Relaxed structures: β-Al0.25Ga1.75O3/β-Al1.25Ga0.75O3 on β-AlIn0.25Ga0.75O3(001)

Each layer is strained to the substrate's lattice, and an alloy is one ordered cell. In a superlattice, the layers' middles were held while the interfaces relaxed.

A superlattice of the two layers (Al15Ga25O60), relaxed in r2SCAN:
100
Lattice="12.213 0 0 0 3.021 0 5.1734 0 27.684" pbc="T T T"
O 1.86 0 0.624
O 7.916 1.51 0.662
Ga 10.804 0 1.137
Ga 4.759 1.51 1.164
O 5.766 0 1.462
O 11.801 1.51 1.457
Al 7.6 0 1.776
Ga 1.506 1.51 1.782
O 9.429 0 2.405
O 3.405 1.51 2.454
O 7.425 1.51 3.122
O 1.343 0 3.174
Ga 9.296 1.51 3.821
Ga 3.24 0 3.863
O 5.14 0 4.19
O 11.198 1.51 4.162
Ga 12.204 0 4.45
Ga 6.139 1.51 4.488
O 8.928 0 4.986
O 2.878 1.51 5.022
O 12.67 0 6.218
O 6.536 1.51 6.28
Ga 9.405 0 6.756
Ga 3.374 1.51 6.789
O 10.407 1.51 7.047
O 4.382 0 7.072
Al 6.215 0 7.386
Ga 12.328 1.51 7.377
O 8.039 0 8.027
O 2.01 1.51 8.066
O 6.033 1.51 8.736
O 12.16 0 8.778
Ga 7.903 1.51 9.438
Ga 1.843 0 9.475
O 3.747 0 9.8
O 9.808 1.51 9.77
Ga 10.809 0 10.059
Ga 4.75 1.51 10.105
O 7.533 0 10.604
O 13.706 1.51 10.641
O 11.285 0 11.824
O 5.161 1.51 11.899
Ga 8 0 12.382
Ga 14.201 1.51 12.407
O 9.018 1.51 12.642
O 3.01 0 12.689
Al 4.853 0 13.006
Ga 10.937 1.51 12.975
O 6.651 0 13.68
O 12.829 1.51 13.683
O 10.799 0 14.394
O 4.691 1.51 14.382
Al 12.636 0 15.029
Al 6.507 1.51 15.06
O 14.483 0 15.325
O 8.366 1.51 15.293
Ga 9.371 0 15.61
Ga 3.282 1.51 15.619
O 12.331 1.51 16.132
O 6.253 0 16.187
O 9.772 0 17.394
O 3.727 1.51 17.391
Al 6.662 0 17.909
Ga 12.77 1.51 17.908
O 13.798 0 18.2
O 7.594 1.51 18.178
Al 15.666 0 18.489
Al 9.481 1.51 18.493
O 5.293 0 19.108
O 11.34 1.51 19.134
O 9.354 0 19.844
O 15.507 1.51 19.857
Al 11.193 0 20.488
Al 5.109 1.51 20.517
O 13.049 0 20.785
O 6.953 1.51 20.79
Ga 7.956 0 21.089
Ga 14.073 1.51 21.076
O 4.843 0 21.64
O 10.895 1.51 21.593
O 14.515 1.51 22.849
O 8.36 0 22.865
Al 5.238 0 23.366
Ga 11.345 1.51 23.369
O 6.168 1.51 23.649
O 12.368 0 23.654
Al 14.226 0 23.945
Al 8.063 1.51 23.959
O 16.081 0 24.557
O 9.921 1.51 24.601
O 7.933 0 25.309
O 14.071 1.51 25.301
Al 15.891 1.51 25.938
Al 9.782 0 25.964
O 11.642 0 26.259
O 5.518 1.51 26.277
Ga 6.535 0 26.555
Ga 12.666 1.51 26.564
O 15.58 0 27.033
O 9.49 1.51 27.066
